Relaxed crystal structures

SrYGa3O7 (Cmm2), relaxed in r2SCAN:
{"group": "Cmm2", "cell": {"a": 11.082, "b": 11.372, "c": 5.243}, "sites": [["Sr", "4e", 0, 0.1617, 0], ["Y", "4d", 0.3411, 0, 0.0261], ["Ga", "4c", 0.25, 0.25, 0.4991], ["Ga", "4d", 0.1513, 0, 0.4741], ["Ga", "4e", 0, 0.3601, 0.5437], ["O", "2a", 0, 0, 0.3367], ["O", "2b", 0, 0.5, 0.7278], ["O", "4d", 0.1614, 0, 0.8156], ["O", "4e", 0, 0.3762, 0.1997], ["O", "8f", 0.1265, 0.2897, 0.7116], ["O", "8f", 0.2241, 0.1216, 0.2893]]}

SrGa2B2O7 (Cmcm), relaxed in r2SCAN:
{"group": "Cmcm", "cell": {"a": 11.714, "b": 8.368, "c": 5.708}, "sites": [["Sr", "4c", 0, 0.1832, 0.25], ["Ga", "8g", 0.2093, 0.9156, 0.25], ["B", "8g", 0.1092, 0.5959, 0.25], ["O", "4c", 0, 0.6626, 0.25], ["O", "8e", 0.1296, 0, 0], ["O", "8g", 0.1298, 0.435, 0.25], ["O", "8g", 0.1996, 0.6958, 0.25]]}

SrGa2B2O7 (Cm), relaxed in r2SCAN:
{"group": "Im", "cell": {"a": 4.879, "b": 9.623, "c": 7.794, "beta": 85.57}, "sites": [["Sr", "2a", 0.479, 0, 0.169], ["Ga", "4b", -0.0205, 0.1698, -0.0391], ["B", "4b", 0.0049, 0.2254, 0.3345], ["O", "2a", -0.1437, 0, -0.0948], ["O", "4b", 0.8845, 0.1649, 0.2001], ["O", "4b", 0.7782, 0.3016, 0.8559], ["O", "4b", 0.3542, 0.1935, 0.9519]]}

Y7Cu3Te12 (P1), relaxed in r2SCAN:
{"group": "P1", "cell": {"a": 7.531, "b": 7.531, "c": 14.261, "alpha": 85.02, "beta": 79.89, "gamma": 59.99}, "sites": [["Y", "1a", 0, 0, 0], ["Y", "1a", 0.0854, 0.6684, 0.7432], ["Y", "1a", 0.171, 0.3388, 0.4908], ["Y", "1a", 0.3276, 0.3339, 0.9995], ["Y", "1a", 0.4984, 0.6657, 0.4908], ["Y", "1a", 0.6669, 0.6723, 0.9997], ["Y", "1a", 0.8417, 0.9952, 0.4901], ["Cu", "1a", 0.5565, 0.3352, 0.3251], ["Cu", "1a", 0.6061, -0.0004, 0.1758], ["Cu", "1a", 0.9421, 0.3347, 0.1757], ["Te", "1a", 0.0379, 0.3374, 0.8727], ["Te", "1a", 0.127, 0.0007, 0.6192], ["Te", "1a", 0.2108, 0.6686, 0.3627], ["Te", "1a", 0.2884, -0.001, 0.1296], ["Te", "1a", 0.3733, 0.6662, 0.8736], ["Te", "1a", 0.4611, 0.3328, 0.6197], ["Te", "1a", 0.545, 0.9976, 0.3645], ["Te", "1a", 0.6183, 0.3385, 0.1294], ["Te", "1a", 0.7099, 0.0018, 0.8728], ["Te", "1a", 0.7936, 0.6675, 0.6192], ["Te", "1a", 0.8813, 0.3331, 0.3645], ["Te", "1a", 0.9575, 0.6684, 0.1308]]}

Mg3Nb2O8 (C2/m), relaxed in r2SCAN:
{"group": "C2/m", "cell": {"a": 10.473, "b": 6.065, "c": 5.164, "beta": 111.61}, "sites": [["Mg", "2a", 0, 0, 0], ["Mg", "4h", 0, 0.2567, 0.5], ["Nb", "4i", 0.3112, 0, 0.8481], ["O", "4i", 0.1155, 0, 0.7448], ["O", "4i", 0.3835, 0, 0.2318], ["O", "8j", 0.1181, 0.2516, 0.255]]}

Mg3Nb2O8 (C2/c), relaxed in r2SCAN:
{"group": "C2/c", "cell": {"a": 18.901, "b": 5.92, "c": 5.118, "beta": 89.56}, "sites": [["Mg", "4e", 0, 0.8469, 0.25], ["Mg", "8f", 0.2298, 0.1401, 0.7468], ["Nb", "8f", 0.1152, 0.329, 0.2421], ["O", "8f", 0.0701, 0.3889, 0.5794], ["O", "8f", 0.0586, 0.1217, 0.0861], ["O", "8f", 0.1905, 0.1449, 0.3857], ["O", "8f", 0.1875, 0.3953, -0.0429]]}
